Relaxed point defects in ZnSiRb2O4 (I-4)

Each is one defect in a periodic cell, named by the atoms that it adds and removes. Nearby atoms may have rearranged, and its site needn't be the most stable one. Unless it was free, the lattice is the bulk crystal's, which may come from another functional.

One O vacancy (O23Rb12Si6Zn6, charge +2), loosely relaxed in r2SCAN+rVV10:
47
Lattice="-5.6808 0 -7.5782 -2.8404 8.5212 -3.7891 8.5212 2.8404 -3.7891" pbc="T T T"
O -0.577 9.942 -14
Si -0.055 8.541 -13.298
O 1.33 8.889 -12.517
O -4.276 9.057 -12.516
O -1.226 8.004 -12.317
Rb -0.032 5.711 -11.354
Zn -2.832 8.506 -11.342
O -2.37 4.416 -10.398
O -3.421 6.929 -10.368
O 3.354 10.156 -10.36
O 2.374 7.032 -10.316
Si -2.848 5.677 -9.488
Rb -0.036 2.915 -9.422
Rb -5.641 8.553 -9.424
Rb 0.001 8.552 -9.438
Si 2.758 5.91 -9.293
O 4.262 5.609 -8.984
O -1.532 6.2 -8.662
O -4.041 5.157 -8.488
O 1.604 5.174 -8.524
Rb -2.845 2.735 -7.694
Zn -5.64 5.794 -7.656
Rb -2.817 8.483 -7.622
Rb 2.868 2.777 -7.528
Zn -0.113 5.655 -7.507
Rb 2.832 8.562 -7.427
O 5.881 7.419 -6.884
O -0.55 4.013 -6.643
O 0.526 1.527 -6.528
O 5.118 4.157 -6.489
O 0.341 7.185 -6.45
Rb -2.895 5.521 -5.817
Si 0.017 2.817 -5.675
Si 0.026 8.573 -5.651
Si 5.698 2.886 -5.642
Rb 2.796 5.684 -5.558
O 1.291 3.387 -4.826
O 7.025 3.455 -4.817
O -1.2 2.341 -4.693
O 4.525 2.345 -4.657
O -1.119 8.319 -4.481
Zn -2.912 8.235 -4.024
Zn 2.846 2.827 -3.806
Rb -0.077 5.712 -3.838
Zn -2.794 2.788 -3.746
O 2.308 1.227 -2.836
Rb 0.018 2.928 -2.035

One O vacancy (O23Rb12Si6Zn6, charge +1, atomic moments summing to 0.5 μB), relaxed in r2SCAN+rVV10:
47
Lattice="-5.6808 0 -7.5782 -2.8404 8.5212 -3.7891 8.5212 2.8404 -3.7891" pbc="T T T"
O -0.576 9.901 -14.071
Si -0.036 8.555 -13.295
O -1.244 7.999 -12.357
O 1.291 8.984 -12.448
O -4.318 9.066 -12.449
Rb -0.052 5.689 -11.383
Zn -2.82 8.516 -11.351
O -2.356 4.425 -10.387
O -3.383 6.941 -10.363
O 2.32 6.927 -10.418
O 3.346 10.116 -10.361
Si -2.841 5.683 -9.471
Si 2.778 5.676 -9.515
Rb -0.038 2.879 -9.442
Rb -5.638 8.541 -9.419
Rb 0.015 8.513 -9.442
O 4.235 5.867 -8.869
O -1.55 6.197 -8.607
O -4.066 5.172 -8.514
O 1.614 5.174 -8.523
Rb -2.86 2.792 -7.626
Zn -5.674 5.716 -7.608
Rb -2.811 8.498 -7.577
Zn 5.633 11.345 -7.61
Rb 2.845 2.795 -7.528
Zn -0.039 5.657 -7.544
Rb 2.857 8.442 -7.537
O 6.036 7.376 -6.783
O -0.531 4.04 -6.617
O 0.543 1.539 -6.531
O 5.129 4.118 -6.534
O 0.386 7.221 -6.483
Si 0.018 2.821 -5.669
Si 5.695 2.857 -5.657
Rb -2.846 5.637 -5.735
Rb 2.805 5.671 -5.625
Si 0.016 8.569 -5.637
O 1.284 3.381 -4.799
O 7.003 3.435 -4.836
O -1.21 2.322 -4.714
O 4.505 2.323 -4.679
O -1.165 8.219 -4.539
Zn -2.823 2.805 -3.777
Zn 2.852 2.83 -3.793
Rb -0.025 5.717 -3.811
O 2.305 1.257 -2.79
Rb -0.016 2.935 -2.001

One O vacancy (O51Rb26Si13Zn13), relaxed in r2SCAN+rVV10:
103
Lattice="2.8404 2.8404 11.3673 -8.5212 8.5212 3.7891 -11.3616 -5.6808 0" pbc="T T T"
Zn -11.359 -5.27 0.293
O -6.223 -1.604 0.984
Si -11.412 -3.106 1.707
Rb -8.49 -0.005 1.853
Rb -2.863 -0.007 1.915
Si -5.705 2.838 1.923
O -10.016 -2.705 2.481
O -10.114 3.377 2.736
O -12.616 -3.393 2.792
O -12.599 2.246 2.836
O -6.954 2.316 2.838
O -4.441 3.358 2.82
Zn -8.538 -2.885 3.73
Rb -11.308 -0.195 3.674
Rb -5.691 -0.009 3.802
Zn -14.195 2.837 3.775
Zn -2.843 2.822 3.78
Zn -8.552 2.89 3.77
Rb -11.316 5.691 3.818
Rb -5.703 5.733 3.781
O -8.156 -1.207 4.623
O -8.057 4.528 4.697
O -13.685 -1.257 4.755
O -14.736 1.262 4.77
O -9.103 1.318 4.781
O -3.362 1.257 4.798
O -13.664 4.422 4.764
O -8.989 7.094 4.831
Si -8.581 0.019 5.623
Rb -11.394 2.805 5.642
Rb -11.388 -2.887 5.729
Si -14.21 -0.001 5.664
Si -2.854 -0.011 5.7
Rb -17.02 2.833 5.735
Rb -5.704 2.874 5.655
Si -14.192 5.67 5.678
Si -8.526 5.767 5.666
O -7.279 0.466 6.505
O -9.791 5.209 6.547
O -9.813 -0.516 6.556
O -4.123 -0.537 6.581
O -12.958 0.513 6.577
O -1.603 0.501 6.62
O -15.417 5.136 6.617
O -4.105 5.161 6.575
O -12.936 6.211 6.572
O -7.254 6.186 6.602
Rb -8.542 2.869 7.515
Rb -8.55 -2.815 7.592
Zn -11.389 -0.005 7.569
Zn -5.701 0.008 7.556
Rb -14.179 2.823 7.599
Rb -2.849 2.848 7.582
Zn -11.361 5.685 7.574
Zn -5.674 5.687 7.594
Rb -8.522 8.481 7.666
O -6.203 -1.584 8.538
O -5.182 1.596 8.53
O -10.888 1.589 8.568
O 0.48 1.561 8.579
O -17.57 4.122 8.613
O -11.877 4.119 8.589
O -6.211 4.107 8.57
O -0.512 4.091 8.578
O -10.849 7.256 8.586
O -5.168 7.283 8.582
Rb -8.556 0.023 9.363
Rb -2.822 0.025 9.474
Si -11.379 2.848 9.487
Si -5.693 2.841 9.461
Si 0.019 2.839 9.496
Rb -8.552 5.635 9.509
Rb -14.261 5.686 9.455
Rb -2.883 5.677 9.488
Si -5.694 8.53 9.502
O -6.95 2.307 10.354
O -1.235 2.347 10.425
O -12.646 2.36 10.402
O -10.119 3.333 10.405
O -4.433 3.346 10.375
O 1.311 3.338 10.354
O -15.804 3.372 10.412
O -6.959 7.999 10.39
Rb -11.431 -0.032 11.304
Rb -5.707 -0.009 11.329
Zn -14.236 2.84 11.405
Zn -8.534 2.764 11.368
Zn -2.848 2.832 11.38
Rb -11.469 5.649 11.4
Rb -5.711 5.714 11.419
Zn -8.544 8.472 11.409
O -9.012 1.069 12.208
O -9.1 6.846 12.319
O -8.012 4.339 12.386
O -2.362 4.415 12.384
O -3.385 6.932 12.382
O -13.835 4.379 12.518
Rb -11.37 2.8 13.26
Si -8.54 5.625 13.257
Si -14.235 5.744 13.333
Rb -5.658 8.716 13.366
O -12.886 6.253 14.109
O -15.456 5.434 14.374
